Relaxed structures: amorphous SiO2/HfO2 with an oxide layer of 50% Nb and 50% Pa

Each slab has the added oxide between SiO2 below and HfO2 above. Learned potentials melted, quenched and relaxed it. DFT then relaxed only its middle, for up to 12 steps.

A slab (Hf24Nb4O116Pa4Si24), relaxed in r2SCAN:
172
Lattice="10.5 0 0 0 10.5 0 0 0 30" pbc="T T F"
O 3.003 5.303 5.309
O 2.218 7.992 5.343
O 0.328 6.162 5.542
O 0.389 10.054 5.58
Si 1.937 6.441 5.847
O 3.007 0.001 5.872
O 3.948 2.685 5.863
O 8.006 0.011 6
O 5.602 4.932 6.089
O 9.13 8.247 6.069
Si 1.809 9.397 6.105
Si 4.059 4.326 6.155
O 8.254 5.712 6.307
Si 9.542 6.713 6.42
Si 9.46 9.825 6.363
Si 3.913 1.186 6.582
O 5.473 0.71 6.738
Si 6.841 5.403 7.087
Si 6.946 0.243 7.244
O 2.064 6.485 7.473
O 3.537 4.511 7.636
O 1.465 8.93 7.668
O 6.519 6.773 7.91
O 10.076 6.903 7.947
O 9.767 10.467 7.853
O 3.166 1.264 8.027
O 7.048 4.171 8.142
O 6.835 9.361 8.114
O 7.665 1.368 8.195
Si 1.074 7.456 8.308
Si 9.141 1.09 8.87
Si 6.793 7.977 8.969
O 10.055 2.446 9.105
Si 2.751 4.596 9.063
O 1.085 4.531 9.226
Si 3.224 1.675 9.582
O 3.28 3.273 9.82
Si 7.285 4.154 9.789
O 3.259 5.912 9.889
O 1.204 7.467 9.888
O 8.205 7.854 9.871
Si 10.365 3.721 9.998
O 4.623 1.119 10.136
O 8.883 4.443 10.127
O 5.665 7.822 10.122
O 9.095 0.521 10.358
O 1.939 1.125 10.41
O 6.75 2.77 10.467
O 6.351 5.292 10.478
Si 2.232 6.708 10.88
Si 5.802 1.605 11.111
Si 6.027 6.677 11.242
O 6.668 0.251 11.279
O 0.377 3.087 11.408
Si 8.594 7.769 11.493
Si 8.224 0.217 11.661
Si 1.36 1.833 11.772
O 1.685 5.637 11.932
O 2.693 7.958 11.851
O 9.868 7.014 12.112
O 7.303 7.055 12.148
O 8.7 9.259 12.12
O 4.85 6.718 12.318
O 5.216 1.961 12.577
O 2.613 2.407 12.582
O 0.649 0.774 12.773
O 8.453 1.201 12.928
Si 3.78 7.696 13.02
Si 3.961 2.554 13.42
O 4.227 4.144 13.515
Hf 0.632 6.332 13.451
O 4.151 9.137 13.657
O 3.205 6.628 14.144
O 0.046 4.691 14.229
Pa 9.823 0.613 14.421
Si 4.138 5.318 14.611
O 3.786 1.784 14.866
O 5.662 5.754 14.924
O 9.094 9.271 14.9
O 0.749 7.478 15.133
Nb 4.994 9.975 15.2
O 6.336 0.808 15.315
O 6.016 8.564 15.517
O 8.061 3.302 15.577
O 3.246 4.653 15.807
O 8.852 6.291 15.789
O 0.145 2.346 15.853
Hf 9.713 4.406 15.947
O 0.639 10.338 16.034
Pa 6.777 6.639 16.514
O 8.721 0.938 16.596
Nb 7.101 2.056 16.55
Pa 9.968 8.21 16.576
O 5.435 3.125 16.663
O 4.133 10.07 16.84
Pa 3.428 2.905 16.918
O 4.882 6.487 17.28
O 8.007 8.19 17.308
Nb 0.109 1.165 17.404
O 0.604 4.511 17.351
O 7.944 4.827 17.782
O 1.764 1.766 18.183
O 10.241 9.925 18.326
O 6.966 1.863 18.424
O 10.428 7.011 18.537
O 3.192 4.324 18.613
O 4.176 1.723 18.688
Hf 4.482 10.189 18.841
Hf 1.237 5.215 19.045
O 2.59 6.793 19.03
O 9.74 1.799 19.077
Hf 4.482 5.891 19.13
O 6.56 6.691 19.114
Nb 7.566 4.976 19.575
O 4.567 8.292 19.56
O 5.803 4.217 19.658
O 9.722 4.91 19.904
O 2.821 10.15 19.918
O 6.177 10.181 19.916
Hf 2.639 1.827 20.242
Hf 9.775 10.347 20.218
Hf 6.434 1.916 20.343
O 1.374 3.531 20.312
Hf 9.839 7.206 20.449
O 8.444 8.789 20.35
Hf 6.467 8.161 20.539
Hf 2.58 8.069 20.574
O 0.636 8.848 20.641
Hf 9.923 2.973 20.68
O 7.895 3.422 20.697
O 0.805 1.132 21.036
O 1.143 6.393 21.03
O 7.963 6.396 21.038
O 8.21 1.006 21.064
O 4.515 1.461 21.077
O 4.472 6.483 21.082
O 2.78 2.397 22.682
O 6.277 2.398 22.679
O 9.778 2.4 22.68
O 2.781 7.645 22.666
O 6.284 7.649 22.665
O 9.787 7.646 22.663
O 2.784 5.116 22.865
O 6.282 5.119 22.858
O 9.782 5.118 22.863
O 2.782 10.37 22.87
O 6.281 10.372 22.874
O 9.784 10.372 22.867
Hf 1.034 6.233 23.146
Hf 4.533 6.235 23.145
Hf 8.033 6.236 23.144
Hf 1.032 0.986 23.162
Hf 4.531 0.987 23.166
Hf 8.033 0.987 23.163
Hf 2.783 3.651 24.264
Hf 6.282 3.654 24.259
Hf 9.78 3.652 24.262
Hf 2.782 8.894 24.254
Hf 6.283 8.896 24.255
Hf 9.784 8.895 24.251
O 1.028 2.353 24.636
O 4.534 2.356 24.639
O 8.03 2.358 24.635
O 1.032 7.597 24.622
O 4.536 7.602 24.617
O 8.035 7.603 24.617
O 1.032 4.795 24.679
O 4.534 4.8 24.68
O 8.029 4.801 24.678
O 1.032 10.039 24.683
O 4.529 10.043 24.689
O 8.035 10.044 24.684

A slab (Hf24Nb4O116Pa4Si24), relaxed in r2SCAN:
172
Lattice="10.5 0 0 0 10.5 0 0 0 30" pbc="T T F"
O 5.545 3.432 5.424
O 0.218 3.483 5.419
O 7.656 1.917 5.493
O 2.867 2.865 5.458
O 0.972 0.906 5.556
O 0.403 8.743 5.613
O 8.999 10.304 5.612
O 10.279 6.094 5.73
O 8.203 4.44 5.829
Si 1.363 2.436 5.946
Si 7.058 3.302 6.041
O 2.228 7.192 6.142
Si 0.024 10.211 6.134
Si 9.795 4.607 6.18
Si 4.264 2.882 6.304
Si 7.805 0.562 6.358
Si 0.621 7.326 6.353
O 6.435 10.212 6.354
O 4.045 9.175 6.603
O 4.459 1.349 6.832
Si 5.028 10.358 7.136
Si 3.308 7.849 7.151
O 4.31 6.599 7.441
O 1.403 2.57 7.568
O 6.815 3.069 7.612
O 4.238 3.925 7.561
O 10.083 4.404 7.791
O 0.079 10.281 7.772
O 8.265 0.832 7.903
O 0.199 7.421 7.937
O 2.075 5.135 7.973
Si 3.682 5.298 8.195
Si 1.043 3.939 8.368
O 2.537 8.238 8.54
O 5.268 10.115 8.715
Si 9.358 0.05 8.824
O 7.127 5.339 8.803
Si 6.223 3.973 8.891
Si 10.03 7.706 9.372
O 9.147 9.063 9.406
O 4.806 4.828 9.457
O 6.724 8.023 9.473
O 9.861 1.096 9.929
O 1.204 3.614 9.923
Si 7.309 6.552 9.896
O 8.963 6.627 10.008
Si 6.113 9.489 9.954
O 6.274 2.91 10.102
O 3.218 6.436 10.132
Si 2.366 7.816 10.104
O 7.04 0.289 10.326
O 0.765 7.625 10.405
Si 6.756 1.71 11.107
O 6.75 6.008 11.314
O 2.829 8.852 11.253
O 5.331 9.164 11.293
Si 9.524 1.292 11.509
O 8.2 2.237 11.641
Nb 1.514 3.316 11.752
Pa 4.526 5.46 11.754
O 3.106 2.264 12.001
O 9.067 10.357 12.023
O 5.619 1.453 12.221
O 0.342 1.856 12.229
O 10.465 4.389 12.276
O 2.569 4.797 12.266
Si 4.105 8.823 12.294
Pa 9.285 5.951 12.743
O 4.305 7.248 12.724
O 8.614 7.903 12.775
O 5.022 3.837 12.881
Si 4.441 2.292 12.992
Si 9.136 9.388 13.282
O 4.099 9.669 13.627
O 0.203 9.305 13.663
O 0.411 6.719 13.752
O 8.409 5.133 14.43
O 3.952 1.953 14.466
O 8.174 9.822 14.488
O 7.138 2.801 14.726
Si 0.664 8.085 14.653
O 2.17 8.306 15.084
Si 7.383 4.268 15.376
O 6.096 5.257 15.567
O 10.047 8.067 15.828
Pa 4.013 9.13 15.813
O 6.003 8.166 15.94
O 5.416 0.457 16.146
Pa 8.133 8.8 16.391
Hf 6.902 1.777 16.463
Nb 3.873 1.969 16.463
O 2.547 3.321 16.519
O 5.303 3.035 16.721
O 2.895 0.208 16.789
O 7.878 3.759 16.866
O 3.799 7.293 16.861
O 8.22 0.301 17.066
Hf 5.685 6.391 17.085
O 7.833 6.948 17.213
O 10.361 3.766 17.639
Nb 1.526 3.713 18.092
O 4.093 1.707 18.544
O 1.452 1.784 18.639
O 6.804 1.876 18.563
O 1.603 5.629 18.572
O 4.349 5.726 18.622
O 9.259 8.819 18.745
O 1.62 8.906 18.685
O 6.849 8.858 18.726
O 4.151 9.037 18.728
O 6.777 5.588 18.759
Hf 2.744 0.153 19.022
O 9.22 1.914 19.03
Hf 8.214 3.736 18.953
O 9.227 5.61 19.029
Hf 2.878 7.228 18.976
Hf 8.051 0.226 19.193
Nb 8.034 7.182 19.301
Hf 5.345 2.018 20.174
O 1.321 3.718 20.168
Hf 0.234 1.931 20.331
O 6.67 3.662 20.311
Hf 5.381 5.326 20.313
Hf 0.287 5.48 20.329
Hf 0.272 8.926 20.257
Hf 5.423 9.006 20.293
O 1.348 0.164 20.545
O 6.544 0.25 20.513
O 1.394 7.199 20.531
O 6.665 7.218 20.619
O 4.042 0.22 20.712
O 4.193 3.693 20.749
O 4.085 7.24 20.701
O 9.349 0.088 20.758
O 9.393 3.75 20.763
O 9.34 7.301 20.784
O 0.007 1.962 22.417
O 5.256 1.961 22.416
O 0.009 5.463 22.419
O 5.259 5.463 22.418
O 0.008 8.961 22.417
O 5.258 8.961 22.418
O 2.729 1.96 22.612
O 7.98 1.959 22.611
O 2.729 5.458 22.613
O 7.98 5.459 22.613
O 2.73 8.957 22.613
O 7.979 8.959 22.613
Hf 3.843 0.209 22.9
Hf 9.093 0.209 22.9
Hf 3.843 3.708 22.901
Hf 9.095 3.708 22.901
Hf 3.844 7.208 22.902
Hf 9.094 7.21 22.901
Hf 1.258 1.957 24.001
Hf 6.507 1.957 24.001
Hf 1.258 5.457 24.003
Hf 6.508 5.457 24.003
Hf 1.258 8.956 24.003
Hf 6.508 8.957 24.001
O 2.403 0.207 24.423
O 5.211 0.212 24.374
O 7.653 0.207 24.424
O 10.462 0.211 24.374
O 2.404 3.707 24.427
O 5.212 3.711 24.373
O 7.654 3.707 24.425
O 10.461 3.711 24.375
O 2.402 7.205 24.425
O 5.211 7.211 24.376
O 7.652 7.207 24.425
O 10.461 7.213 24.377

A slab (Hf24Nb4O116Pa4Si24), relaxed in r2SCAN:
172
Lattice="10.5 0 0 0 10.5 0 0 0 30" pbc="T T F"
O 1.528 5.65 5.371
O 10.086 7.745 5.47
O 4.692 8.739 5.512
O 2.846 0.21 5.62
O 0.362 1.265 5.646
O 2.357 2.89 5.572
O 7.409 8.107 5.559
O 3.949 4.829 5.996
O 2.122 8.178 5.991
O 8.904 10.155 6.04
Si 1.901 1.433 6.134
Si 2.369 4.428 6.126
Si 0.961 7.053 6.052
Si 8.849 8.543 6.191
Si 3.306 9.261 6.218
O 8.444 2.309 6.271
O 6.804 4.389 6.284
Si 5.981 8.136 6.322
Si 9.491 1.085 6.492
Si 5.364 5.053 6.766
O 5.612 6.641 6.805
Si 8.04 3.655 7.095
O 9.398 4.539 7.347
O 1.598 4.3 7.581
O 0.579 6.617 7.569
O 6.166 9.104 7.63
O 1.927 1.31 7.767
O 8.875 8.168 7.766
O 3.611 9.394 7.818
O 9.86 1.13 8.079
Si 0.256 5.11 8.085
O 5.057 4.369 8.196
O 7.438 3.297 8.572
Si 4.966 9.235 8.709
Si 0.757 1.27 8.883
Si 6.231 4.184 9.308
O 5.206 0.048 9.647
O 0.074 4.977 9.681
O 4.918 7.928 9.684
O 0.929 2.456 9.945
O 6.385 5.71 9.904
O 0.972 0.035 9.966
O 5.83 3.394 10.647
Si 0.797 3.905 10.621
Si 5.398 6.752 10.676
O 2.289 4.33 11
Si 5.014 0.419 11.212
O 3.523 1.021 11.438
O 4.03 6.156 11.359
Pa 1.518 0.519 11.918
O 6.23 1.291 11.879
O 10.446 3.524 11.917
O 6.248 7.248 11.98
O 5.104 9.541 12.047
Si 6.426 2.885 12.058
Si 2.794 5.425 12.07
O 7.915 3.431 12.426
O 7.801 9.288 12.41
O 1.491 6.321 12.491
Si 6.31 8.701 12.664
Si 9.352 3.865 13.048
O 10.045 7.976 13.027
O 2.322 9.292 13.03
O 10.004 0.086 13.187
O 5.506 3.398 13.269
O 3.194 4.651 13.431
O 9.556 5.452 13.388
Si 9.105 9.244 13.357
Si 0.224 6.588 13.466
O 1.572 1.575 13.613
Si 4.485 4.136 14.238
O 9.788 3.015 14.34
O 6.034 8.741 14.279
O 3.965 0.277 14.773
Nb 2.75 9.338 14.85
O 5.138 5.448 14.946
O 8.54 9.09 14.894
O 0.764 6.721 15.027
Pa 0.1 1.28 15.24
O 7.941 1.334 15.244
O 1.032 9.788 15.373
O 4.099 3.164 15.472
O 3.497 7.702 15.51
Si 7.054 8.897 15.525
O 6.952 7.37 16.181
O 1.822 1.839 16.351
Pa 3.869 1.395 16.571
Pa 4.653 6.4 16.699
O 9.721 5.251 16.811
O 6.639 9.881 16.755
O 2.526 5.363 16.886
Nb 0.95 6.366 16.89
Nb 7.879 1.312 16.987
O 9.498 2.506 17.014
O 3.066 9.94 16.997
O 9.418 0.014 17.052
O 6.029 2.099 17.237
Nb 8.252 6.446 17.337
O 6.455 5.222 17.4
O 9.707 7.701 17.356
O 1.655 7.735 17.973
O 4.629 7.883 18.546
O 4.01 2.677 18.619
Hf 5.923 3.638 18.643
Hf 9.747 3.708 18.604
O 7.679 7.884 18.745
Hf 9.564 9.396 18.715
O 1.048 2.722 18.817
O 7.833 2.821 18.76
O 4.331 5.193 18.893
O 0.82 5.308 18.878
Hf 2.72 9.272 18.919
O 4.477 0.021 18.967
O 7.805 0.104 18.972
O 8.406 5.401 18.952
O 0.905 10.257 18.995
Hf 6.141 9.307 19.203
Hf 2.551 4.028 19.278
O 9.843 7.893 20.176
Hf 0.871 1.344 20.395
O 5.998 2.593 20.423
O 9.659 2.61 20.412
Hf 4.489 6.649 20.386
O 2.684 7.788 20.383
Hf 4.311 1.417 20.467
Hf 7.895 1.525 20.472
Hf 0.863 6.648 20.467
Hf 7.944 6.638 20.49
O 2.634 2.612 20.749
O 6.096 7.932 20.686
O 2.664 0.053 20.817
O 9.596 0.124 20.827
O 6.245 5.395 20.787
O 6.157 0.09 20.903
O 2.64 5.301 20.881
O 9.69 5.48 21.02
O 0.907 1.256 22.544
O 4.408 1.255 22.546
O 7.91 1.258 22.546
O 0.91 6.505 22.544
O 4.409 6.505 22.541
O 7.909 6.507 22.543
O 0.913 3.979 22.74
O 4.411 3.978 22.741
O 7.911 3.98 22.739
O 0.915 9.23 22.742
O 4.411 9.229 22.741
O 7.911 9.23 22.74
Hf 2.662 5.093 23.028
Hf 6.161 5.094 23.027
Hf 9.662 5.094 23.026
Hf 2.664 10.344 23.031
Hf 6.161 10.344 23.03
Hf 9.663 10.344 23.029
Hf 0.912 2.507 24.129
Hf 4.412 2.508 24.13
Hf 7.912 2.508 24.129
Hf 0.912 7.757 24.128
Hf 4.411 7.756 24.128
Hf 7.91 7.758 24.128
O 2.659 1.216 24.501
O 6.161 1.215 24.501
O 9.662 1.212 24.501
O 2.663 6.465 24.498
O 6.16 6.464 24.498
O 9.66 6.462 24.498
O 2.662 3.656 24.558
O 6.162 3.656 24.555
O 9.662 3.653 24.551
O 2.662 8.905 24.56
O 6.161 8.905 24.556
O 9.662 8.902 24.552

A slab (Hf24Nb4O116Pa4Si24), relaxed in r2SCAN:
172
Lattice="10.5 0 0 0 10.5 0 0 0 30" pbc="T T F"
O 2.196 9.582 5.305
O 3.457 1.497 5.444
O 4.907 9.695 5.463
O 2.229 6.995 5.59
O 3.56 4.339 5.687
O 10.252 8.343 5.82
Si 3.481 10.419 5.875
Si 1.383 8.343 6.023
O 7.583 8.795 6.075
Si 3.714 2.834 6.374
Si 2.72 5.62 6.353
Si 6.082 9.27 6.54
O 10.402 2.577 6.584
O 9.355 0.16 6.66
O 1.267 4.969 6.674
Si 9.071 9.065 6.731
O 5.261 2.635 6.894
Si 0.986 3.529 7.348
O 6.335 0.138 7.355
Si 9.438 1.567 7.44
O 5.471 8.047 7.403
O 2.467 2.821 7.471
O 3.37 10.364 7.515
O 7.912 2.169 7.593
O 3.667 6.087 7.6
O 1.453 8.596 7.629
Si 6.341 1.71 7.71
O 9.073 8.654 8.319
Si 4.519 7.212 8.412
Si 2.511 9.425 8.533
O 0.241 3.894 8.722
O 10.253 1.353 8.834
O 9.43 6.233 9.06
O 3.45 8.221 9.123
O 6.033 1.784 9.275
O 5.091 6.367 9.62
Si 8.85 7.621 9.574
O 1.687 10.345 9.654
O 6.669 4.317 9.78
Si 10.224 5.008 9.762
Si 0.861 1.261 10.034
O 7.396 7.086 10.114
O 2.134 2.295 10.277
Si 6.292 2.86 10.439
Si 6.391 5.816 10.355
O 9.238 4.117 10.65
O 0.863 5.643 10.722
O 9.626 8.14 10.894
O 4.821 2.862 11.125
O 10.288 1.674 11.275
O 7.548 2.358 11.373
Si 3.217 2.882 11.37
Si 9.116 2.811 11.593
O 2.943 4.454 11.655
O 6.059 5.486 11.909
Si 1.804 5.52 12.038
O 2.422 6.964 12.417
Si 9.467 7.821 12.489
O 2.974 2.007 12.699
O 9.223 6.237 12.85
O 8.119 8.625 12.903
O 9.306 3.5 13.066
O 0.323 8.331 13.218
O 0.959 4.984 13.348
O 2.748 9.514 13.27
Si 1.944 8.123 13.486
Si 9.839 4.932 13.636
Nb 5.482 5.68 13.701
O 5.689 7.545 13.66
Si 6.911 8.591 13.983
O 8.424 1.165 14.126
O 0.936 0.998 14.223
O 6.212 10.039 14.173
O 5.362 2.091 14.301
Pa 3.173 0.828 14.371
O 3.868 5.138 14.382
O 6.748 4.935 14.737
O 2.245 7.593 14.993
Nb 6.706 1.224 15.091
Nb 9.928 0.63 15.157
O 9.558 4.963 15.231
O 7.54 8.111 15.366
O 2.91 2.505 15.804
O 10.398 9.399 15.881
O 2.732 10.194 16.028
Pa 2.702 4.488 16.263
O 8.108 0.075 16.429
O 7.525 2.621 16.413
Hf 7.974 4.63 16.417
O 5.527 0.531 16.589
O 10.17 1.716 16.631
Hf 2.861 8.36 16.733
O 4.909 8.051 16.789
Hf 6.866 8.9 17.028
O 4.555 4.864 17.115
O 7.029 6.187 17.256
O 2.296 6.292 17.341
Si 10.163 8.983 17.417
O 8.845 8.107 17.718
O 1.437 3.681 17.847
Hf 8.466 1.434 18.002
O 1.069 8.389 17.965
O 8.708 4.504 18.326
Hf 5.059 6.455 18.289
O 9.955 10.301 18.422
O 3.303 0.14 18.583
Pa 5.107 1.32 18.608
O 6.969 10.454 18.619
Pa 1.441 1.633 18.659
O 3.456 2.681 18.84
O 3.401 7.98 18.836
O 6.878 2.495 18.921
O 6.567 7.99 18.887
O 10.032 2.302 19.113
O 10.391 6.241 19.091
Hf 8.218 6.506 19.065
Nb 1.731 6.64 19.314
O 3.569 5.647 19.54
O 6.295 5.566 19.624
Hf 10.104 4.195 20.231
O 1.399 0.075 20.264
Hf 3.338 9.362 20.33
O 5.067 0.148 20.414
Hf 6.755 9.362 20.427
Hf 3.203 3.942 20.458
Hf 6.965 3.9 20.463
Hf 10.018 9.672 20.507
O 1.462 5.193 20.611
O 8.439 0.171 20.708
O 1.56 2.724 20.719
O 8.55 5.364 20.748
O 8.594 8.099 20.651
O 1.631 7.985 20.756
O 5.064 3.055 20.861
O 5.005 8.197 20.942
O 8.617 2.896 20.982
O 3.295 3.985 22.528
O 6.798 3.987 22.527
O 10.296 3.986 22.527
O 3.292 9.233 22.509
O 6.795 9.234 22.511
O 10.296 9.234 22.509
O 3.3 1.46 22.717
O 6.799 1.463 22.719
O 10.297 1.463 22.718
O 3.297 6.708 22.712
O 6.797 6.708 22.711
O 10.296 6.708 22.71
Hf 1.549 2.577 23.014
Hf 5.048 2.577 23.014
Hf 8.548 2.579 23.013
Hf 1.547 7.825 22.994
Hf 5.047 7.825 22.993
Hf 8.547 7.824 22.994
Hf 3.296 5.245 24.108
Hf 6.796 5.245 24.108
Hf 10.297 5.244 24.107
Hf 3.298 10.487 24.097
Hf 6.799 10.488 24.098
Hf 10.298 10.488 24.097
O 1.548 1.138 24.533
O 5.05 1.137 24.536
O 8.548 1.137 24.535
O 1.545 3.953 24.482
O 5.047 3.953 24.482
O 8.546 3.953 24.483
O 1.546 6.394 24.527
O 5.047 6.395 24.529
O 8.546 6.394 24.529
O 1.548 9.2 24.462
O 5.046 9.199 24.46
O 8.55 9.197 24.462

A slab (Hf24Nb4O116Pa4Si24), relaxed in r2SCAN:
172
Lattice="10.5 0 0 0 10.5 0 0 0 30" pbc="T T F"
O 2.8 1.732 5.286
O 3.78 4.45 5.38
O 2.109 9.531 5.519
O 5.702 6.305 5.635
O 2.849 6.98 5.711
Si 4.111 5.93 6.03
Si 3.501 2.99 6.069
O 8.087 7.658 6.105
Si 2.239 0.499 6.217
O 0.204 7.961 6.417
Si 1.842 8.138 6.36
O 8.111 5.045 6.507
Si 7.133 6.383 6.507
O 0.777 1.049 6.644
O 4.866 2.257 6.559
O 9.102 10.183 6.622
O 8.94 2.442 6.932
Si 9.228 8.556 6.874
Si 9.775 1.052 7.231
O 2.535 3.349 7.333
O 3.264 0.193 7.498
Si 8.142 3.76 7.532
O 4.159 5.885 7.654
O 6.579 3.515 7.81
O 2.259 8.384 7.929
Si 5.511 2.351 8.033
O 6.653 6.576 8.049
O 4.837 8.443 8.063
Si 3.508 9.333 8.392
Si 5.133 6.892 8.497
O 8.918 8.432 8.465
O 6.283 1.079 8.679
O 9.939 0.973 8.851
Si 2.794 3.078 8.902
O 8.663 4.085 9.043
O 4.367 2.756 9.102
O 1.857 1.866 9.385
O 3.561 9.798 9.917
Si 0.445 1.421 10.002
O 2.501 4.265 9.966
Si 8.349 8.55 9.985
O 4.816 6.675 10.067
Si 6.916 0.892 10.207
O 7.995 10.15 10.257
Si 8.815 3.454 10.513
O 6.961 7.874 10.464
O 7.616 2.317 10.695
O 10.195 2.64 10.752
O 9.428 7.62 10.821
O 0.739 0.141 10.926
O 5.603 0.566 11.128
O 1 5.944 11.1
Si 5.65 7.4 11.277
Si 4.316 10.091 11.328
Si 2.161 4.837 11.449
O 8.98 4.854 11.361
Si 9.93 6.195 11.492
O 4.839 8.665 11.881
O 3.114 0.167 12.286
O 3.513 5.208 12.296
Si 1.476 10.484 12.356
O 1.399 3.796 12.453
O 5.931 6.411 12.515
O 1.091 9.061 12.977
O 9.959 6.531 13.087
O 0.93 1.323 13.192
O 5.702 3.413 13.425
Nb 4.994 5.14 13.619
Si 1.421 2.821 13.715
O 9.308 10.062 13.661
Nb 10.077 8.19 13.932
O 5.254 0.854 14.095
O 2.849 2.683 14.415
Si 6.109 2.196 14.482
O 7.695 1.955 14.586
O 0.227 3.123 14.824
O 8.382 7.963 14.794
Pa 9.582 0.989 15.069
O 6.614 5.416 15.061
O 3.983 5.467 15.097
O 0.527 7.715 15.426
Pa 3.683 0.981 15.545
O 1.111 10.491 15.457
O 5.34 2.551 15.904
O 3.526 9.27 16.011
Si 8.105 8.671 16.238
O 6.652 9.281 16.362
O 9.273 9.785 16.484
Nb 0.011 3.882 16.747
O 1.72 4.574 16.675
O 9.046 4.955 16.714
Nb 6.927 5.737 16.829
Pa 1.521 8.997 16.825
O 9.541 2.09 16.921
O 5.416 6.947 17.018
O 2.451 1.403 17.139
Hf 3.611 5.322 17.149
O 5.03 0.475 17.27
O 2.367 7.079 17.274
O 8.268 7.465 17.332
O 5.652 4.52 17.444
Hf 5.033 8.901 17.487
Pa 5.625 2.276 18.348
O 3.58 3.562 18.466
O 7.55 3.203 18.697
O 0.324 3.302 18.662
O 3.188 9.063 18.663
O 0.425 8.443 18.785
O 7.42 0.711 18.888
O 7.531 5.808 18.942
O 0.378 0.682 18.97
Hf 2.1 1.947 19.127
O 0.393 5.938 19.077
O 3.749 6.056 19.086
Hf 9.112 1.892 19.158
Hf 9.153 7.005 19.183
O 3.936 1.188 19.409
Hf 2.088 7.19 19.433
O 5.666 8.993 19.467
O 5.559 3.299 20.276
O 8.855 8.623 20.291
Hf 7.299 4.516 20.448
Hf 7.234 9.938 20.433
Hf 0.358 4.479 20.522
Hf 3.912 4.583 20.47
Hf 0.332 9.788 20.464
Hf 3.829 9.966 20.456
O 9.152 3.303 20.635
O 2.091 3.36 20.606
O 2.02 0.607 20.881
O 9.103 0.597 20.896
O 9.103 5.855 20.95
O 2.054 8.603 20.85
O 5.613 5.682 21.024
O 2.086 5.836 21.002
O 5.603 0.435 21.083
O 0.335 4.648 22.616
O 3.835 4.647 22.613
O 7.335 4.646 22.615
O 0.334 9.898 22.613
O 3.836 9.896 22.613
O 7.335 9.896 22.614
O 0.335 1.924 22.81
O 3.835 1.923 22.809
O 7.336 1.924 22.811
O 0.336 7.175 22.807
O 3.835 7.174 22.811
O 7.337 7.173 22.81
Hf 2.084 0.811 23.095
Hf 5.585 0.81 23.098
Hf 9.084 0.812 23.098
Hf 2.085 6.061 23.098
Hf 5.585 6.061 23.098
Hf 9.086 6.061 23.098
Hf 0.336 3.397 24.199
Hf 3.836 3.397 24.197
Hf 7.335 3.398 24.199
Hf 0.336 8.646 24.196
Hf 3.836 8.647 24.198
Hf 7.337 8.646 24.197
O 2.084 2.25 24.621
O 5.585 2.251 24.622
O 9.086 2.252 24.623
O 2.088 4.691 24.57
O 5.581 4.692 24.571
O 9.082 4.693 24.573
O 2.084 7.501 24.623
O 5.586 7.501 24.623
O 9.088 7.5 24.623
O 2.084 9.941 24.569
O 5.585 9.941 24.571
O 9.084 9.941 24.571
